Relaxed structures from a DFT study of the aqueous cleavage of the Ge-Si bond of Ge(SiH3)(OH)2-SiH3 (a cluster model of SiGe) by water (helped by F⁻); 3 further explicit waters

They can include metastable forms and fragments. Learned potentials proposed many of the starting structures.

The reactants' complex (1 F, 1 Ge, 16 H, 6 O and 2 Si atoms, charge -1, singlet), relaxed in B3LYP-D4 in a continuum of water:
26
pbc="F F F"
O 1.306 0.427 0.092
Ge 0.328 0.002 -1.384
O -1.376 -0.317 -0.802
Si 0.198 2.028 -2.661
Si 1.194 -2.044 -2.315
O -1.114 -2.378 0.983
F 1.084 -1.399 1.911
O 0.187 2.267 1.823
O 0.159 0.209 3.726
O -2.316 1.903 0.586
H -0.907 -3.208 0.529
H -1.378 -1.097 -0.188
H -0.11 3.159 -1.751
H 1.5 2.267 -3.332
H -0.869 1.896 -3.683
H 1.193 -3.099 -1.27
H 2.581 -1.822 -2.795
H 0.341 -2.472 -3.453
H -2.063 1.099 0.078
H 0.502 -0.451 3.056
H 0.126 1.645 2.585
H -0.241 -2.056 1.356
H 1.279 -0.309 0.774
H -0.741 -0.085 3.931
H -1.488 2.124 1.07
H 0.626 1.713 1.134

The products' complex (1 F, 1 Ge, 16 H, 6 O and 2 Si atoms, charge -1, singlet), relaxed in B3LYP-D4 in a continuum of water:
26
pbc="F F F"
O -1.158 -1.901 -1.615
Ge -0.558 -1.387 0.033
O -1.672 -0.048 0.437
Si -0.653 -3.122 1.677
Si 1.331 0.952 2.997
O 0.81 3.029 -0.955
F 1.614 0.846 -2.065
O -1.721 1.96 -1.411
O 1.123 -0.814 -0.156
O -0.609 0.265 -3.327
H -0.695 -2.69 -1.941
H -1.684 0.688 -0.233
H -0.199 -4.379 1.036
H 0.238 -2.764 2.805
H -2.055 -3.253 2.138
H 2.559 0.166 2.726
H 1.123 1.95 1.922
H 1.482 1.661 4.294
H 1.031 2.963 -0.013
H 1.185 2.197 -1.368
H -1.45 1.409 -2.183
H -0.896 2.453 -1.191
H 1.281 -0.165 -0.908
H 0.161 0.045 3.073
H -0.863 -0.553 -2.846
H 0.274 0.492 -2.927

An intermediate (1 F, 1 Ge, 16 H, 6 O and 2 Si atoms, charge -1, singlet), relaxed in B3LYP-D4 in a continuum of water:
26
pbc="F F F"
O -2.173 -0.726 -0.247
Ge -0.775 0.476 0.625
O -0.006 -1.15 1.12
Si -2.409 1.297 2.18
Si -0.242 1.456 -1.502
O 0.808 1.356 1.451
F 1.635 -2.314 -2.267
O 2.29 -1.583 -0.106
O 3.027 0.997 0.075
O -1.184 -2.371 -2.159
H -2.871 -0.197 -0.661
H -0.618 -1.859 0.866
H -2.854 0.177 3.055
H -1.902 2.392 3.05
H -3.599 1.801 1.443
H -1.498 1.716 -2.255
H 0.587 0.519 -2.303
H 0.498 2.741 -1.379
H 0.942 1.062 2.365
H 2.217 1.183 0.648
H 1.427 -1.461 0.395
H -1.511 -1.748 -1.454
H 3.792 1.166 0.645
H 2.683 -0.668 -0.114
H 1.949 -1.967 -1.312
H -0.211 -2.292 -2.156

An intermediate (1 F, 1 Ge, 16 H, 6 O and 2 Si atoms, charge -1, singlet), relaxed in B3LYP-D4 in a continuum of water:
26
pbc="F F F"
O 0.517 0.742 -2.134
Ge -0.333 -0.408 -1.06
O -0.683 0.465 0.471
Si -2.237 -1.362 -2.147
Si -3.58 -0.666 1.505
O 1.334 1.243 2.017
F 1.942 3.354 1.079
O 3.03 -0.436 0.691
O 2.833 1.743 -1.052
O 0.899 -1.634 -0.497
H 0.529 0.95 1.502
H -1.574 0.145 0.859
H -3.259 -0.303 -2.301
H -1.803 -1.861 -3.476
H -2.737 -2.477 -1.313
H -3.724 -2.142 1.871
H -4.258 -0.096 2.749
H -4.787 -0.584 0.574
H 1.157 -2.247 -1.205
H 2.039 0.621 1.708
H 2.325 -0.992 0.27
H 3.718 -1.044 1
H 1.344 1.122 -1.733
H 2.571 2.441 -0.42
H 1.665 2.441 1.517
H 3.076 0.986 -0.475
